Relaxed structures: Sc6IrAg5

One point defect at a time was put into Sc6IrAg5: Ir-on-Sc antisite (next to 6 Ag, 2 Ir and 6 Sc); Ag-on-Sc antisite (next to 7 Ag, 1 Ir and 6 Sc); Ag vacancy (site 2 of 3). The perfect cell has 24 atoms. Its lattice was held, and the atoms relaxed.

Sc6IrAg5 (Immm), relaxed in r2SCAN:
{"group": "Immm", "cell": {"a": 4.761, "b": 6.797, "c": 14.317}, "sites": [["Ag", "2c", 0, 0, 0.5], ["Ag", "4i", 0, 0, 0.1767], ["Ag", "4j", 0, 0.5, 0.1659], ["Ir", "2b", 0, 0.5, 0.5], ["Sc", "4g", 0, 0.2325, 0], ["Sc", "8l", 0, 0.2597, 0.3413]]}

Sc6IrAg5 (Immm), relaxed in PBEsol:
{"group": "Immm", "cell": {"a": 4.717, "b": 6.734, "c": 14.185}, "sites": [["Ag", "2c", 0, 0, 0.5], ["Ag", "4i", 0, 0, 0.177], ["Ag", "4j", 0, 0.5, 0.1663], ["Ir", "2b", 0, 0.5, 0.5], ["Sc", "4g", 0, 0.2329, 0], ["Sc", "8l", 0, 0.2596, 0.3412]]}

A neutral Ir-on-Sc antisite (next to 6 Ag, 2 Ir and 6 Sc) in Sc6IrAg5 (Immm), 24-atom cell, relaxed in r2SCAN:
24
Lattice="-2.3807 -3.3983 7.1584 2.3807 3.3983 7.1584 -4.7614 6.7965 0" pbc="T T T"
Sc -1.999 1.611 1.847
Sc -2.391 5.112 2.36
Ag -4.729 6.424 3.029
Ag -2.411 0.236 4.423
Ag -2.38 3.316 4.648
Ag -2.343 6.731 4.747
Sc 0.023 1.742 4.875
Sc -5.243 4.971 5.469
Ir -2.492 -1.308 7.158
Sc -2.357 1.381 7.158
Ir -4.414 3.046 7.158
Ir -0.276 3.116 7.158
Sc -2.37 4.777 7.158
Ag -3.968 7.112 7.158
Ag -0.712 7.092 7.158
Sc -2.362 9.649 7.158
Sc -5.243 4.971 8.848
Sc 0.023 1.742 9.442
Ag -2.343 6.731 9.57
Ag -2.38 3.316 9.669
Ag -2.411 0.236 9.894
Ag -4.729 6.424 11.288
Sc -2.391 5.112 11.957
Sc -1.999 1.611 12.47

A neutral Ir-on-Sc antisite (next to 6 Ag, 2 Ir and 6 Sc) in Sc6IrAg5 (Immm), 24-atom cell, relaxed in PBEsol:
24
Lattice="-2.3583 -3.3672 7.0927 2.3583 3.3672 7.0927 -4.7167 6.7343 0" pbc="T T T"
Sc -2.002 1.6 1.861
Sc -2.367 5.065 2.35
Ag -4.688 6.377 2.985
Ag -2.389 0.219 4.397
Ag -2.359 3.287 4.617
Ag -2.325 6.683 4.71
Sc 0.02 1.725 4.827
Sc -5.181 4.926 5.409
Ir -2.485 -1.319 7.093
Sc -2.326 1.352 7.093
Ir -4.359 3.018 7.093
Ir -0.267 3.105 7.093
Sc -2.345 4.758 7.093
Ag -3.955 7.05 7.093
Ag -0.668 7.023 7.093
Sc -2.328 9.528 7.093
Sc -5.181 4.926 8.776
Sc 0.02 1.725 9.358
Ag -2.325 6.683 9.476
Ag -2.359 3.287 9.569
Ag -2.389 0.219 9.788
Ag -4.688 6.377 11.201
Sc -2.367 5.065 11.835
Sc -2.002 1.6 12.325

A neutral Ag-on-Sc antisite (next to 7 Ag, 1 Ir and 6 Sc) in Sc6IrAg5 (Immm), 24-atom cell, relaxed in r2SCAN:
24
Lattice="-2.3807 -3.3983 7.1584 2.3807 3.3983 7.1584 -4.7614 6.7965 0" pbc="T T T"
Sc -2.401 1.637 2.293
Sc -2.377 5.18 2.289
Ag -4.76 6.745 2.567
Ag -2.326 3.411 4.617
Ag -2.295 -0.1 4.758
Ag -2.486 6.718 4.819
Sc -0.009 1.752 4.902
Sc -4.776 4.853 4.922
Sc -2.506 1.829 7.062
Ir 0.002 3.418 7.145
Ag -4.749 6.776 7.121
Sc -2.251 8.655 7.058
Sc -2.36 -1.799 7.242
Sc -2.395 4.984 7.179
Ag -0.01 6.779 7.185
Ir -4.757 3.528 7.379
Sc 0.014 1.768 9.338
Ag -2.353 6.883 9.441
Ag -2.38 0.054 9.56
Ag -2.359 3.329 9.59
Sc -4.711 5.077 9.562
Ag -0.103 0.098 11.807
Ag -2.395 5.101 11.906
Sc -2.393 1.68 12.058

A neutral Ag-on-Sc antisite (next to 7 Ag, 1 Ir and 6 Sc) in Sc6IrAg5 (Immm), 24-atom cell, relaxed in PBEsol:
24
Lattice="-2.3583 -3.3672 7.0927 2.3583 3.3672 7.0927 -4.7167 6.7343 0" pbc="T T T"
Sc -2.381 1.62 2.285
Sc -2.354 5.132 2.268
Ag -4.713 6.685 2.543
Ag -2.303 3.384 4.578
Ag -2.272 -0.103 4.713
Ag -2.467 6.656 4.77
Sc -0.009 1.738 4.851
Sc -4.73 4.809 4.867
Sc -2.478 1.802 6.993
Sc -2.235 8.568 6.991
Ir 0.001 3.39 7.078
Sc -2.373 4.939 7.111
Ag -4.702 6.71 7.055
Ag -0.011 6.712 7.127
Sc -2.336 -1.781 7.178
Ir -4.711 3.488 7.301
Sc 0.015 1.748 9.256
Ag -2.329 6.818 9.353
Ag -2.358 0.054 9.477
Ag -2.338 3.3 9.496
Sc -4.662 5.034 9.483
Ag -0.106 0.103 11.704
Ag -2.374 5.058 11.805
Sc -2.373 1.682 11.942

A neutral Ag vacancy (site 2 of 3) in Sc6IrAg5 (Immm), 24-atom cell, relaxed in r2SCAN:
23
Lattice="-2.3807 -3.3983 7.1584 2.3807 3.3983 7.1584 -4.7614 6.7965 0" pbc="T T T"
Ag -2.381 3.398 0.008
Sc -2.464 1.59 2.272
Sc -2.298 5.206 2.272
Ag 0 0 2.507
Ag -2.381 3.398 4.636
Ag -2.35 0.004 4.826
Ag -2.412 6.793 4.826
Sc -0.007 1.774 4.872
Sc -4.755 5.022 4.872
Ag 0 0 7.134
Ir -4.76 3.368 7.128
Ir -0.002 3.429 7.128
Sc -2.378 -1.811 7.172
Sc -2.379 1.851 7.183
Sc -2.382 4.945 7.183
Sc -2.383 8.608 7.172
Sc -0.081 1.799 9.427
Sc -4.68 4.997 9.427
Ag -2.377 -0.085 9.535
Ag -2.385 6.882 9.535
Ag 0 0 11.831
Sc -2.388 1.674 12.002
Sc -2.374 5.122 12.002

A neutral Ag vacancy (site 2 of 3) in Sc6IrAg5 (Immm), 24-atom cell, relaxed in PBEsol:
23
Lattice="-2.3583 -3.3672 7.0927 2.3583 3.3672 7.0927 -4.7167 6.7343 0" pbc="T T T"
Ag -2.358 3.367 0.007
Sc -2.444 1.58 2.255
Sc -2.272 5.154 2.255
Ag 0 0 2.49
Ag -2.358 3.367 4.591
Ag -2.319 0.005 4.786
Sc -0.006 1.758 4.828
Sc -4.71 4.977 4.828
Ag -2.397 6.73 4.786
Sc -2.357 -1.794 7.105
Ag 0 0 7.078
Sc -2.359 1.831 7.121
Ir -4.719 3.333 7.056
Ir 0.002 3.401 7.056
Sc -2.358 4.903 7.121
Sc -2.359 8.528 7.105
Sc -0.087 1.788 9.343
Sc -4.63 4.946 9.343
Ag -2.351 -0.1 9.451
Ag -2.366 6.834 9.451
Ag 0 0 11.706
Sc -2.366 1.663 11.883
Sc -2.351 5.071 11.883
